Relaxed crystal structures

PbAlIO6 (P312), relaxed in r2SCAN:
{"group": "P312", "cell": {"a": 5.056, "c": 5.472}, "sites": [["Pb", "1a", 0, 0, 0], ["Al", "1d", "1/3", "2/3", 0.5], ["I", "1f", "2/3", "1/3", 0.5], ["O", "6l", 0.3837, 0.0039, 0.6934]]}

Pb3O2(TeO3) (Cmc21), relaxed in r2SCAN:
{"group": "Cmc2_1", "cell": {"a": 10.9, "b": 11.143, "c": 5.817}, "sites": [["Pb", "4a", 0, 0.115, 0], ["Pb", "8b", 0.2414, 0.1068, 0.4854], ["Te", "4a", 0, 0.3728, 0.5391], ["O", "8b", 0.1319, 0.0052, 0.2162], ["O", "8b", 0.1322, 0.4407, 0.3769], ["O", "4a", 0, 0.2193, 0.413]]}

PbPoO3 (R3c), relaxed in r2SCAN:
{"group": "R3c", "cell": {"a": 6.35, "c": 14.123}, "sites": [["Pb", "6a", 0, 0, 0.28], ["Po", "6a", 0, 0, 0.0103], ["O", "18b", 0.103, 0.3941, 0.0832]]}

PbPoO3 (P41), relaxed in r2SCAN:
{"group": "P4_1", "cell": {"a": 5.41, "c": 11.789}, "sites": [["Pb", "4a", 0.2437, 0.2428, 0], ["Po", "4a", 0.2551, 0.2502, 0.5167], ["O", "4a", 0.4003, 0.5849, 0.546], ["O", "4a", 0.4813, 0.0869, 0.402], ["O", "4a", 0.0428, 0.3918, 0.392]]}

Pb2PoO3(TeO3) (P21), relaxed in r2SCAN:
{"group": "P2_1", "cell": {"a": 5.277, "b": 11.897, "c": 5.594, "beta": 91.32}, "sites": [["Pb", "2a", 0.2436, 0, 0.2475], ["Pb", "2a", 0.2416, 0.236, 0.7192], ["Te", "2a", 0.2582, 0.497, 0.2566], ["Po", "2a", 0.2517, 0.7593, 0.7596], ["O", "2a", 0.5791, 0.5349, 0.3896], ["O", "2a", 0.1146, 0.4086, 0.4992], ["O", "2a", 0.3748, 0.3781, 0.0711], ["O", "2a", 0.3832, 0.7787, 0.4298], ["O", "2a", 0.4578, 0.6344, 0.9004], ["O", "2a", -0.0249, 0.6552, 0.6296]]}

PbTeO3 (R3m), relaxed in r2SCANh:
{"group": "R3m", "cell": {"a": 6.038, "c": 9.45}, "sites": [["Pb", "3a", 0, 0, 0], ["Te", "3a", 0, 0, 0.387], ["O", "9b", 0.1757, 0.8243, 0.1493]]}

PbZnGeO4 (Cc), relaxed in r2SCAN:
{"group": "Cc", "cell": {"a": 5.26, "b": 9.444, "c": 8.586, "beta": 89.94}, "sites": [["Pb", "4a", 0.035, 0.9742, 0.25], ["Ge", "4a", 0.9917, 0.3308, 0.0388], ["Zn", "4a", 1.0029, 0.3225, 0.4376], ["O", "4a", 0.8539, 0.3112, 0.2254], ["O", "4a", 0.3591, 0.9909, -0.0251], ["O", "4a", 0.869, 0.1899, 0.9272], ["O", "4a", 0.8238, 0.1726, 0.548]]}
